Relaxed surfaces of Sc6SeO12 (R-3)

Miller indices refer to the conventional cell with roughly a = 9.2 Å, c = 8.8 Å. A slab's termination, or an adsorbate's site, needn't be the most stable one. Unless it was free, the lattice is the bulk crystal's, which may come from another functional.

A (0001) slab (72 O, 36 Sc and 6 Se atoms), relaxed in r2SCAN with the first 38 atoms held:
114
Lattice="9.0911 0 0 4.5456 7.8731 0 0 0 31.3811" pbc="T T F"
O 4.072 1.175 13.258
O 6.038 2.939 13.258
O 3.527 3.76 13.258
O 9.845 1.752 13.664
O 5.686 6.345 13.664
O 11.743 7.65 13.664
Sc 2.129 0.32 14.021
Sc 7.75 1.684 14.021
Sc 3.758 5.869 14.021
Se 4.546 2.624 14.238
Sc 10.433 3.565 14.456
Sc 6.962 4.929 14.456
Sc 9.878 7.252 14.456
O 8.337 3.497 14.813
O 10.985 5.472 14.813
O 7.951 6.777 14.813
O 5.564 1.489 15.219
O 3.053 2.31 15.219
O 5.02 4.074 15.219
O 1.493 0.314 16.162
O 8.073 1.135 16.162
O 4.072 6.423 16.162
O 10.231 3.72 16.568
O 7.197 5.026 16.568
O 9.845 7 16.568
Sc 8.304 3.245 16.925
Sc 11.22 5.569 16.925
Sc 7.75 6.932 16.925
Se 0 0 17.143
Sc 5.887 0.941 17.36
Sc 2.417 2.304 17.36
Sc 5.333 4.628 17.36
O 3.792 0.873 17.717
O 6.439 2.848 17.717
O 3.405 4.153 17.717
O 9.565 1.45 18.123
O 5.564 6.738 18.123
O 12.144 7.559 18.123
O 1.525 0.37 7.552
O 8.008 1.135 7.552
O 4.104 6.367 7.552
O 10.201 3.795 7.833
O 7.277 5.015 7.833
O 9.796 6.937 7.833
Sc 8.31 3.277 8.274
Sc 11.189 5.558 8.274
Sc 7.775 6.911 8.274
Se 0 0 8.403
Sc 5.975 0.831 8.68
Sc 2.278 2.283 8.68
Sc 5.383 4.759 8.68
O 3.813 0.949 8.923
O 6.362 2.828 8.923
O 3.461 4.096 8.923
O 9.529 1.48 9.482
O 5.609 6.754 9.482
O 12.136 7.512 9.482
O 8.563 3.808 10.352
O 10.602 5.512 10.352
O 8.108 6.426 10.352
O 5.688 1.071 10.749
O 2.629 2.411 10.749
O 5.319 4.39 10.749
Sc 3.747 0.658 11.083
Sc 6.648 2.916 11.083
Sc 3.242 4.299 11.083
Se 9.091 5.249 11.349
Sc 9.861 1.997 11.56
Sc 5.89 6.208 11.56
Sc 11.522 7.541 11.56
O 1.911 0.235 11.918
O 7.932 1.537 11.918
O 3.794 6.1 11.918
O 10.077 4.096 12.314
O 7.6 4.971 12.314
O 9.596 6.679 12.314
O 8.586 3.818 19.067
O 10.583 5.526 19.067
O 8.105 6.402 19.067
O 5.705 1.087 19.463
O 2.634 2.389 19.463
O 5.297 4.397 19.463
Sc 3.776 0.627 19.821
Sc 6.66 2.956 19.821
Sc 3.201 4.29 19.821
Se 9.091 5.249 20.032
Sc 9.889 1.967 20.298
Sc 5.85 6.199 20.298
Sc 11.534 7.581 20.298
O 1.916 0.213 20.632
O 7.949 1.553 20.632
O 3.772 6.107 20.632
O 10.075 4.071 21.029
O 7.58 4.986 21.029
O 9.619 6.689 21.029
O 4.107 1.144 21.899
O 6.047 2.985 21.899
O 3.482 3.744 21.899
O 9.823 1.675 22.458
O 5.63 6.401 22.458
O 11.82 7.67 22.458
Sc 2.268 0.342 22.701
Sc 7.661 1.793 22.701
Sc 3.708 5.738 22.701
Se 4.546 2.624 22.979
Sc 10.408 3.586 23.107
Sc 6.993 4.94 23.107
Sc 9.873 7.22 23.107
O 8.387 3.561 23.548
O 10.905 5.483 23.548
O 7.981 6.703 23.548
O 5.629 1.489 23.829
O 3.021 2.254 23.829
O 4.987 4.13 23.829
